Relaxed structures from a DFT study of As on Ga's site at the As core of the 90° Shockley partial in GaAs (F-43m)

They can include metastable forms and reference structures, such as a clean host or a free molecule. Learned potentials proposed many of the starting structures, and made any amorphous part.

The defect in the dipole's cell (As289Ga287, charge +2), relaxed in r2SCAN:
576
Lattice="19.6274 -19.6999 0.0151 21.968 19.6999 -0.0305 0 0 16.0337" pbc="T T T"
As 22.623 -13.53 0.006
Ga 18 -12.707 0.007
As 10.972 -10.277 0.015
As 17.969 -10.248 0.008
As 24.879 -10.226 0.006
Ga 20.288 -9.43 0.008
As 20.321 -6.972 0.013
As 27.205 -6.976 0.008
Ga 15.697 -6.152 0.005
Ga 29.507 -6.186 0.013
Ga 8.599 -6.134 0.012
Ga 22.638 -6.15 0.011
As 8.509 -3.669 0.015
As 15.819 -3.691 0.006
As 22.749 -3.689 0.018
Ga 3.818 -2.874 0.004
Ga 18.179 -2.876 0.013
Ga 25.069 -2.87 0.012
As 18.506 -0.429 0.014
Ga 1.121 0.424 -0.001
Ga 20.829 0.43 0.004
As 28.101 2.826 0.04
As 35.45 2.821 -0.017
As 21.125 2.874 0.012
As 14.345 3.001 0.003
Ga 23.453 3.714 0.014
Ga 16.636 3.752 0.007
As 30.578 6.056 0.016
As 16.706 6.184 0.01
As 23.574 6.165 0.008
Ga 32.926 6.926 -0.014
Ga 19.001 6.993 0.004
Ga 25.905 6.97 0.007
As 12.133 9.418 -0.011
As 19.023 9.438 0
As 25.947 9.431 -0.002
Ga 14.433 10.205 0.023
Ga 28.274 10.246 0.004
Ga 21.321 10.265 -0.007
As 21.285 12.72 -0.019
As 28.25 12.715 -0.012
Ga 16.695 13.462 -0.019
Ga 23.588 13.54 -0.02
As 3.472 -0.417 0.055
As 25.26 -0.387 0.099
Ga 7.895 0.426 0.069
Ga 30.591 3.552 0.061
As 14.411 12.64 0.054
Ga 31.871 -3.022 0.176
Ga 13.89 0.618 0.254
As 32.407 -0.627 0.623
Ga 11.616 0.619 1.341
As 34.695 -0.616 1.706
Ga 12.173 -6.071 1.947
As 12.231 -3.582 1.865
As 10.96 2.937 1.908
As 16.989 -16.816 1.996
Ga 19.29 -15.979 2.005
As 19.171 -13.529 2.008
As 26.042 -13.496 1.993
Ga 14.469 -12.749 2.008
Ga 21.473 -12.707 2.009
As 14.463 -10.268 2.007
As 21.438 -10.254 2.01
As 28.305 -10.248 1.995
Ga 30.615 -9.499 2.002
Ga 9.813 -9.41 2.023
Ga 16.798 -9.438 2.014
Ga 23.739 -9.428 2.013
As 30.608 -7.073 2
As 16.835 -6.97 2.023
As 23.764 -6.977 2.015
As 9.826 -6.915 2.012
Ga 19.171 -6.158 2.02
Ga 26.069 -6.176 2.01
As 5.028 -3.678 2.017
As 19.289 -3.697 2.032
As 26.144 -3.718 2.017
Ga 35.109 -3.028 1.979
Ga 21.624 -2.865 2.027
Ga 28.443 -2.941 1.974
Ga 14.667 -2.829 1.99
As 21.862 -0.409 2.047
As 28.689 -0.439 1.96
Ga 17.471 0.426 2.037
Ga 39.305 0.435 1.955
As 4.236 2.877 1.996
As 17.704 2.874 2.015
As 24.578 2.893 2.037
Ga 34.17 3.572 1.987
Ga 20.01 3.705 2.021
Ga 6.487 3.768 1.963
Ga 13.207 3.825 1.984
As 27.072 6.139 2.013
As 34.097 6.067 1.985
As 13.265 6.24 2.009
As 20.122 6.157 2.011
Ga 29.429 6.921 2.032
Ga 8.699 7.023 1.954
Ga 15.574 6.983 2.015
Ga 22.429 6.991 2.013
As 15.583 9.416 2.022
As 22.471 9.447 2.001
As 29.459 9.412 2.006
Ga 17.874 10.238 2.006
Ga 24.787 10.266 2
As 17.84 12.684 1.995
As 24.764 12.728 1.988
Ga 20.125 13.521 1.987
Ga 27.082 13.557 1.993
As 20.019 15.975 1.969
Ga 22.298 16.812 1.969
As 21.993 19.272 1.97
Ga 32.897 -6.304 2.096
Ga 7.347 -2.811 2.057
As 15.168 -0.408 2.074
Ga 4.64 0.433 2.053
Ga 24.165 0.469 2.092
As 31.709 2.769 2.123
Ga 26.948 3.677 2.068
As 32.862 -3.874 2.197
As 7.029 -0.354 2.199
Ga 31.01 0.407 2.345
As 11.753 -0.372 3.676
Ga 35.713 0.412 3.831
Ga 11.169 -2.772 3.921
As 38.099 -0.43 3.887
Ga 9.852 3.818 3.939
As 20.441 -16.821 4.009
Ga 22.727 -15.983 4.014
As 15.676 -13.544 4.007
As 22.616 -13.536 4.014
Ga 17.998 -12.717 4.01
Ga 24.905 -12.711 4.011
As 10.979 -10.272 4.021
As 17.97 -10.259 4.014
As 24.864 -10.268 4.014
Ga 27.159 -9.471 4.005
Ga 13.302 -9.399 4.004
Ga 20.288 -9.439 4.016
As 20.323 -6.982 4.019
As 27.157 -7.038 4.014
As 13.32 -6.908 3.986
Ga 29.464 -6.322 3.997
Ga 22.637 -6.155 4.02
Ga 15.676 -6.12 4.025
Ga 8.672 -6.026 4.022
As 29.449 -3.901 3.974
As 36.246 -3.767 3.999
As 15.766 -3.651 4.04
As 22.747 -3.698 4.025
As 8.694 -3.513 4.026
Ga 3.796 -2.886 4.011
Ga 18.145 -2.858 4.035
Ga 25.059 -2.878 4.025
As 3.463 -0.428 4.013
As 25.303 -0.42 4.04
Ga 1.14 0.428 3.988
Ga 27.591 0.431 3.961
As 14.283 2.882 3.973
As 21.125 2.877 4.032
As 35.424 2.853 3.974
As 7.57 2.996 3.989
Ga 16.582 3.69 4.017
Ga 23.452 3.728 4.043
Ga 37.76 3.7 3.963
As 16.681 6.139 4.018
As 9.842 6.243 3.952
As 23.581 6.181 4.021
Ga 32.938 6.935 4
Ga 12.135 7.025 4.01
Ga 18.982 6.964 4.015
Ga 25.915 6.992 4.017
As 12.128 9.449 4.009
As 19.014 9.413 4.006
As 25.966 9.458 4.003
Ga 14.442 10.193 4.031
Ga 21.312 10.25 4.006
Ga 28.3 10.287 4.003
As 21.279 12.705 3.992
As 28.307 12.774 3.991
Ga 16.695 13.482 4.001
Ga 23.58 13.528 3.99
As 23.468 15.984 3.976
Ga 18.862 16.817 3.959
As 18.459 -0.409 4.097
Ga 14.055 0.419 4.07
Ga 20.796 0.432 4.078
As 28.132 2.838 4.057
Ga 30.568 3.607 4.121
As 30.591 6.091 4.064
As 14.429 12.62 4.058
Ga 31.67 -3.046 4.189
Ga 8.051 0.612 4.261
As 31.131 -0.638 4.676
Ga 10.319 0.615 5.356
As 28.852 -0.619 5.764
As 34.804 -0.482 5.872
Ga 39.258 0.422 5.908
As 10.938 2.934 5.921
As 16.965 -16.825 6.002
Ga 19.274 -15.991 6.011
As 19.16 -13.537 6.018
As 26.042 -13.496 6.028
Ga 14.508 -12.706 6.012
Ga 21.466 -12.716 6.02
As 21.43 -10.262 6.022
As 14.484 -10.238 6.005
As 28.307 -10.25 6.01
Ga 30.609 -9.474 6.027
Ga 9.817 -9.406 6.026
Ga 16.815 -9.426 6.017
Ga 23.731 -9.438 6.018
As 16.851 -6.965 6.016
As 23.755 -6.989 6.024
As 30.602 -7.043 6.026
As 9.828 -6.913 6.025
Ga 19.185 -6.153 6.023
Ga 26.06 -6.198 6.022
Ga 12.172 -6.068 6.01
As 26.127 -3.751 6.029
As 5.007 -3.704 6.008
As 19.307 -3.695 6.026
As 12.223 -3.575 6.009
Ga 28.427 -3.024 5.975
Ga 21.643 -2.863 6.035
Ga 35.086 -2.946 5.981
Ga 7.318 -2.835 6.012
As 21.952 -0.413 6.05
Ga 4.49 0.436 6.037
As 4.233 2.888 6.005
As 17.684 2.867 6.03
As 24.603 2.888 6.037
Ga 13.228 3.731 5.982
Ga 20.001 3.697 6.033
Ga 26.962 3.706 6.035
Ga 34.237 3.684 6.016
Ga 6.496 3.768 6.02
As 34.155 6.147 6
As 13.253 6.173 5.999
As 20.117 6.152 6.024
As 27.07 6.163 6.024
Ga 8.704 7.015 5.973
Ga 15.556 6.959 6.02
Ga 22.427 6.986 6.025
Ga 29.417 6.969 6.042
As 15.579 9.394 6.028
As 22.468 9.441 6.013
As 29.455 9.444 6.016
Ga 17.872 10.221 6.007
Ga 24.785 10.256 6.009
As 17.847 12.666 5.993
As 24.757 12.716 5.995
Ga 20.124 13.528 5.991
Ga 27.074 13.536 5.991
As 20.019 15.986 5.968
Ga 22.299 16.823 5.976
As 21.988 19.283 5.951
Ga 32.902 -6.293 6.065
As 32.872 -3.86 6.117
Ga 14.633 -2.798 6.069
As 6.785 -0.413 6.098
Ga 17.309 0.427 6.103
Ga 24.274 0.445 6.062
As 31.908 2.817 6.122
As 14.915 -0.344 6.213
Ga 32.567 0.429 6.354
As 10.19 -0.397 7.68
Ga 35.936 0.385 7.848
Ga 10.826 -2.796 7.923
As 38.237 -0.439 7.943
Ga 27.89 0.422 7.931
Ga 9.866 3.786 7.939
As 20.435 -16.822 8.017
Ga 22.723 -15.985 8.024
As 15.68 -13.532 8.02
As 22.622 -13.532 8.024
Ga 18 -12.707 8.024
Ga 24.902 -12.67 8.021
As 10.982 -10.258 8.033
As 17.97 -10.248 8.026
As 24.878 -10.229 8.023
Ga 13.314 -9.422 8.014
Ga 20.289 -9.43 8.027
Ga 27.181 -9.427 8.015
As 20.325 -6.971 8.031
As 27.203 -6.982 8.027
As 13.354 -6.946 7.994
Ga 29.509 -6.198 8.031
Ga 8.6 -6.131 8.03
Ga 15.703 -6.146 8.025
Ga 22.643 -6.147 8.032
As 36.246 -3.799 7.964
As 8.509 -3.667 8.033
As 15.826 -3.686 8.027
As 22.766 -3.687 8.037
As 29.564 -3.743 8.014
Ga 3.819 -2.874 8.022
Ga 18.188 -2.871 8.039
Ga 25.09 -2.861 8.037
As 18.523 -0.425 8.045
As 25.498 -0.417 7.984
Ga 1.12 0.423 8.016
Ga 20.856 0.425 8.049
As 35.448 2.821 7.997
As 7.621 2.893 8.004
As 21.135 2.873 8.036
As 28.183 2.859 7.999
As 14.341 3.002 8.022
Ga 23.468 3.711 8.042
Ga 37.757 3.71 7.989
Ga 16.632 3.756 8.029
As 30.602 6.105 8.033
As 9.834 6.216 7.973
As 16.703 6.187 8.029
As 23.579 6.165 8.03
Ga 12.134 6.991 8
Ga 18.998 6.996 8.025
Ga 25.91 6.975 8.033
Ga 32.94 6.953 8.006
As 12.13 9.419 8.005
As 19.022 9.441 8.019
As 25.948 9.436 8.019
Ga 14.435 10.192 8.028
Ga 21.32 10.269 8.014
Ga 28.275 10.252 8.023
As 14.416 12.623 8.048
As 21.285 12.723 8
As 28.251 12.72 8.006
Ga 16.695 13.46 7.988
Ga 23.589 13.54 8
As 23.482 15.998 7.984
Ga 18.863 16.797 7.971
As 3.472 -0.418 8.073
Ga 7.895 0.427 8.088
Ga 30.59 3.622 8.079
Ga 31.881 -3.036 8.177
Ga 13.886 0.62 8.277
As 32.453 -0.645 8.614
Ga 11.613 0.621 9.363
As 34.722 -0.629 9.711
As 12.233 -3.578 9.883
As 10.957 2.939 9.927
As 16.985 -16.817 10.012
Ga 19.287 -15.979 10.022
As 19.17 -13.528 10.025
As 26.041 -13.495 10.012
Ga 14.472 -12.745 10.025
Ga 21.474 -12.704 10.026
As 14.469 -10.263 10.024
As 21.441 -10.251 10.028
As 28.303 -10.245 10.017
Ga 30.613 -9.497 10.021
Ga 9.817 -9.403 10.041
Ga 16.803 -9.433 10.033
Ga 23.743 -9.421 10.031
As 30.606 -7.074 10.024
As 16.845 -6.964 10.042
As 23.776 -6.969 10.034
As 9.829 -6.91 10.03
Ga 19.183 -6.151 10.039
Ga 26.082 -6.155 10.031
Ga 12.176 -6.067 9.965
As 5.027 -3.678 10.036
As 26.187 -3.7 10.037
Ga 35.131 -3.043 9.981
Ga 21.656 -2.854 10.045
Ga 28.503 -2.917 10.028
Ga 14.669 -2.825 10.008
As 28.816 -0.462 9.979
As 21.999 -0.408 10.042
Ga 24.376 0.427 10.031
Ga 39.289 0.434 9.962
As 4.236 2.877 10.014
As 17.706 2.878 10.033
As 24.639 2.875 10.031
Ga 34.156 3.573 10.001
Ga 20.014 3.707 10.036
Ga 27.014 3.663 10.041
Ga 6.486 3.769 9.981
Ga 13.204 3.828 10.002
As 27.09 6.132 10.026
As 34.105 6.072 10
As 13.263 6.244 10.026
As 20.123 6.159 10.029
Ga 8.697 7.025 9.974
Ga 15.571 6.988 10.033
Ga 22.433 6.991 10.03
As 15.579 9.42 10.038
As 22.471 9.447 10.02
As 29.464 9.423 10.026
Ga 17.87 10.242 10.022
Ga 24.788 10.264 10.022
As 17.835 12.688 10.009
As 24.764 12.726 10.009
Ga 20.12 13.525 10.003
Ga 27.081 13.557 10.013
As 20.013 15.978 9.982
Ga 22.293 16.814 9.985
As 21.982 19.273 9.983
Ga 32.908 -6.343 10.091
As 19.314 -3.689 10.05
Ga 7.345 -2.811 10.076
As 15.171 -0.405 10.093
Ga 4.639 0.433 10.071
Ga 17.476 0.429 10.057
As 31.714 2.78 10.116
Ga 29.438 6.935 10.051
As 32.904 -3.929 10.161
As 7.028 -0.353 10.217
Ga 31.1 0.391 10.326
As 11.752 -0.372 11.695
Ga 11.167 -2.773 11.938
As 38.096 -0.431 11.903
Ga 35.708 0.407 11.859
As 20.44 -16.82 12.026
Ga 22.727 -15.98 12.031
As 15.676 -13.545 12.025
As 22.618 -13.532 12.031
Ga 17.998 -12.715 12.028
Ga 24.906 -12.704 12.03
As 10.982 -10.272 12.038
As 17.974 -10.256 12.032
As 24.868 -10.259 12.033
Ga 27.161 -9.452 12.027
Ga 13.304 -9.397 12.02
Ga 20.293 -9.434 12.034
As 20.336 -6.976 12.037
As 27.165 -7.016 12.038
As 13.324 -6.906 12.003
Ga 29.474 -6.3 12.028
Ga 15.68 -6.117 12.041
Ga 22.652 -6.142 12.039
Ga 8.671 -6.027 12.041
As 29.503 -3.887 12.014
As 36.244 -3.77 12.02
As 22.783 -3.687 12.043
As 8.693 -3.514 12.044
Ga 3.791 -2.886 12.028
Ga 18.156 -2.854 12.044
As 3.457 -0.428 12.029
Ga 1.132 0.429 12.002
As 35.414 2.848 11.989
As 14.282 2.884 11.989
As 21.143 2.874 12.035
As 7.57 2.996 12.007
Ga 16.58 3.696 12.031
Ga 23.476 3.707 12.027
Ga 37.752 3.696 11.981
Ga 9.851 3.819 11.958
As 16.678 6.146 12.035
As 9.841 6.244 11.97
As 23.59 6.165 12.029
Ga 32.941 6.935 12.014
Ga 12.134 7.028 12.028
Ga 18.979 6.968 12.03
Ga 25.927 6.97 12.029
As 19.01 9.418 12.022
As 25.97 9.444 12.022
As 12.127 9.452 12.028
Ga 21.309 10.253 12.022
Ga 28.3 10.284 12.023
As 21.274 12.708 12.009
As 28.306 12.771 12.011
Ga 16.691 13.481 12.019
Ga 23.577 13.529 12.007
As 23.462 15.985 11.993
Ga 18.858 16.816 11.978
As 15.774 -3.648 12.055
Ga 31.764 -3.098 12.144
Ga 25.105 -2.857 12.05
As 18.501 -0.408 12.097
As 25.448 -0.414 12.066
Ga 14.053 0.421 12.085
Ga 20.859 0.425 12.053
Ga 27.81 0.354 12.055
As 28.159 2.813 12.06
Ga 30.568 3.597 12.126
As 30.601 6.085 12.076
Ga 14.441 10.196 12.052
As 14.426 12.621 12.079
Ga 8.051 0.612 12.279
As 31.403 -0.709 12.499
Ga 10.319 0.615 13.375
As 29.3 -0.489 13.83
As 34.861 -0.485 13.933
Ga 39.252 0.421 13.93
As 10.939 2.934 13.937
As 16.963 -16.824 14.019
Ga 19.273 -15.988 14.028
As 19.164 -13.533 14.035
As 26.043 -13.494 14.045
Ga 14.503 -12.713 14.03
Ga 21.47 -12.707 14.037
As 21.442 -10.25 14.039
As 14.481 -10.243 14.021
As 28.309 -10.246 14.026
Ga 30.611 -9.469 14.049
Ga 9.815 -9.414 14.041
Ga 16.813 -9.428 14.033
Ga 23.744 -9.413 14.035
As 16.851 -6.967 14.031
As 23.784 -6.957 14.043
As 9.827 -6.919 14.042
Ga 19.186 -6.153 14.036
Ga 12.171 -6.071 14.026
Ga 26.093 -6.13 14.045
As 5.005 -3.705 14.024
As 19.309 -3.696 14.037
As 12.224 -3.577 14.024
Ga 21.647 -2.866 14.038
Ga 35.097 -2.95 14.014
Ga 7.316 -2.835 14.028
Ga 28.538 -2.843 13.975
Ga 24.291 0.444 14.035
As 4.233 2.889 14.022
As 17.688 2.867 14.038
As 24.598 2.884 14.046
Ga 13.229 3.732 13.998
Ga 20.006 3.694 14.034
Ga 26.959 3.666 14.022
Ga 34.221 3.667 14.035
Ga 6.496 3.77 14.037
As 27.076 6.133 14.047
As 34.149 6.132 14.016
As 13.254 6.174 14.016
As 20.118 6.15 14.033
Ga 8.705 7.019 13.99
Ga 15.555 6.965 14.04
Ga 22.43 6.979 14.029
As 22.468 9.436 14.024
As 29.455 9.431 14.034
Ga 17.87 10.224 14.026
Ga 24.785 10.251 14.021
As 17.842 12.669 14.014
As 24.755 12.713 14.01
Ga 20.119 13.529 14.009
Ga 27.072 13.535 14.008
As 20.012 15.988 13.99
Ga 22.294 16.823 13.994
As 21.983 19.284 13.969
As 30.608 -7.041 14.051
Ga 32.909 -6.286 14.097
As 26.221 -3.666 14.054
Ga 14.634 -2.798 14.08
As 6.783 -0.414 14.114
As 21.967 -0.417 14.055
Ga 4.488 0.437 14.051
Ga 17.32 0.425 14.096
As 31.897 2.77 14.125
Ga 29.419 6.95 14.053
As 15.576 9.402 14.053
As 32.881 -3.859 14.15
As 14.923 -0.344 14.22
Ga 32.596 0.384 14.323
As 10.188 -0.399 15.696
Ga 10.826 -2.798 15.938
As 27.679 0.336 15.9
Ga 35.957 0.39 15.902
As 20.436 -16.822 16.033
Ga 22.724 -15.984 16.04
As 15.68 -13.533 16.037
Ga 24.903 -12.667 16.036
Ga 13.306 -9.434 16.029
Ga 27.181 -9.423 16.029
As 13.348 -6.956 16.01
As 36.241 -3.798 16.003
As 29.562 -3.73 16.021
As 38.251 -0.439 15.978
As 7.622 2.893 16.019
Ga 37.759 3.711 16.007
Ga 9.867 3.786 15.955
As 9.836 6.215 15.988
Ga 12.136 6.989 16.018
As 23.481 15.998 15.999
Ga 18.861 16.796 16
